Relaxed structures: P-6m2 MoP(10-10) on Pnma BeAl2O4(010)

4 cells of MoP(10-10) on 1 of BeAl2O4(010), with [1-213] along [001]; the film is strained by +3.6% and −2.7% in the plane and −0.3% along its normal. The learned potential PET-MAD placed the film on the substrate, for up to three pairs of terminations. DFT then relaxed up to 6 Å on each side of the interface, with the rest of the substrate held and the rest of the film rigid, and the same atoms of each slab alone.

The interface (24 Al, 12 Be, 20 Mo, 48 O and 20 P atoms), relaxed in r2SCAN+rVV10:
124
Lattice="4.4146 0 0 0 9.3773 0 0 0 43.2" pbc="T T F"
O 3.257 8.018 6.705
O 0.931 1.437 6.891
Al 4.34 9.311 6.938
Be 1.858 0.814 8.071
O 0.894 4.022 8.114
O 3.102 5.615 8.056
Al 2.436 7.301 8.141
O 3.402 0.886 8.196
O 1.136 8.678 8.158
Al 0.092 2.456 8.293
Be 0.144 5.353 8.279
Al 2.172 4.665 9.318
O 1.042 6.223 9.289
O 1.134 1.477 9.456
O 3.304 3.137 9.557
O 3.301 7.865 9.634
Al 0.002 9.361 9.553
O 1.258 3.849 10.829
Be 4.104 3.845 10.842
O 3.343 5.314 10.819
Al 0.031 6.799 10.833
O 3.275 0.636 10.885
Al 2.188 2.153 10.876
O 0.952 8.513 10.877
Be 2.506 8.518 10.894
O 3.34 3.157 12.134
O 3.282 7.845 12.134
Al 0 0 12.218
Al 2.207 4.689 12.218
O 1.133 1.532 12.301
O 1.075 6.221 12.301
O 3.474 0.847 13.583
Be 1.916 0.871 13.583
Al 4.392 2.556 13.583
O 1.067 4.059 13.583
O 3.148 5.536 13.583
Be 0.291 5.56 13.583
Al 2.23 7.244 13.583
O 1.141 8.748 13.583
Al 0 0 14.948
O 1.133 1.532 14.865
Al 2.207 4.689 14.948
O 1.075 6.221 14.865
O 3.34 3.157 15.031
O 3.282 7.845 15.031
O 3.274 0.629 16.313
Al 2.185 2.133 16.313
O 1.267 3.841 16.313
Be 4.123 3.818 16.313
O 3.348 5.318 16.313
Al 0.022 6.821 16.313
O 0.941 8.53 16.313
Be 2.499 8.506 16.313
O 3.34 3.157 17.595
O 3.282 7.845 17.595
Al 0 0 17.678
Al 2.207 4.689 17.678
O 1.133 1.532 17.762
O 1.075 6.221 17.762
Al 4.396 2.533 19.016
O 1.071 4.05 19.031
Be 0.3 5.544 19
O 3.159 5.547 19.03
Be 1.901 0.84 19.056
O 3.466 0.843 19.06
Al 2.229 7.274 19.064
O 1.133 8.758 19.064
O 1.095 1.574 20.321
O 1.088 6.197 20.265
Al 2.215 4.7 20.374
O 3.361 3.198 20.473
Al 4.389 0.049 20.571
O 3.25 7.84 20.603
Al 2.243 2.172 21.632
Al 0.086 6.878 21.614
O 3.136 0.679 21.747
Be 4.161 3.886 21.737
O 3.36 5.367 21.727
O 1.29 3.829 21.781
O 0.923 8.464 21.771
Be 2.415 8.684 21.843
O 3.322 3.191 22.963
O 1.002 6.106 23.033
Al 2.262 4.821 23.088
P 1.034 1.177 24.416
P 3.212 8.123 24.386
P 3.353 3.303 24.7
P 0.849 6.03 24.702
Mo 3.23 1.066 25.595
Mo 3.119 5.761 25.613
Mo 1.022 8.26 25.585
Mo 1.093 3.502 25.652
P 2.131 2.271 27.44
P 4.319 4.644 27.436
P 2.095 7.027 27.429
P 4.326 9.333 27.432
Mo 4.332 2.292 28.371
Mo 2.115 4.648 28.368
Mo 4.309 6.998 28.364
Mo 2.118 9.336 28.379
P 1.011 1.131 30.217
P 3.219 3.475 30.217
P 1.011 5.819 30.217
P 3.219 8.164 30.217
Mo 3.218 1.129 31.154
Mo 1.011 3.474 31.154
Mo 3.218 5.818 31.154
Mo 1.011 8.162 31.154
P 2.115 2.304 33.007
P 4.322 4.648 33.007
P 2.115 6.992 33.007
P 4.322 9.336 33.007
Mo 4.324 2.303 33.937
Mo 2.116 4.648 33.937
Mo 4.324 6.992 33.937
Mo 2.116 9.336 33.937
P 1.016 1.133 35.829
P 3.223 3.477 35.829
P 1.016 5.822 35.829
P 3.223 8.166 35.829
Mo 3.224 1.133 36.541
Mo 1.016 3.477 36.541
Mo 3.224 5.822 36.541
Mo 1.016 8.166 36.541

The strained slab of P-6m2 MoP(10-10) alone (20 Mo and 20 P atoms), relaxed in r2SCAN+rVV10:
40
Lattice="4.4146 0 0 0 9.3773 0 0 0 25.6" pbc="T T F"
P 1.007 1.129 6.81
P 3.214 3.474 6.809
P 1.006 5.819 6.811
P 3.214 8.163 6.811
Mo 3.214 1.129 7.843
Mo 1.006 3.474 7.844
Mo 3.213 5.818 7.844
Mo 1.006 8.162 7.844
P 2.108 2.3 9.65
P 4.316 4.644 9.65
P 2.108 6.989 9.65
P 4.316 9.333 9.65
Mo 4.316 2.3 10.589
Mo 2.108 4.645 10.589
Mo 4.316 6.989 10.589
Mo 2.108 9.333 10.59
P 1.004 1.128 12.432
P 3.212 3.472 12.432
P 1.004 5.816 12.432
P 3.212 8.161 12.432
Mo 3.211 1.127 13.369
Mo 1.004 3.471 13.369
Mo 3.211 5.815 13.369
Mo 1.004 8.16 13.369
P 2.108 2.301 15.222
P 4.315 4.645 15.222
P 2.108 6.989 15.222
P 4.315 9.334 15.222
Mo 4.317 2.3 16.151
Mo 2.11 4.645 16.151
Mo 4.317 6.989 16.151
Mo 2.11 9.334 16.151
P 1.009 1.13 18.044
P 3.216 3.475 18.044
P 1.009 5.819 18.044
P 3.216 8.163 18.044
Mo 3.217 1.13 18.756
Mo 1.01 3.474 18.756
Mo 3.217 5.819 18.756
Mo 1.01 8.163 18.756
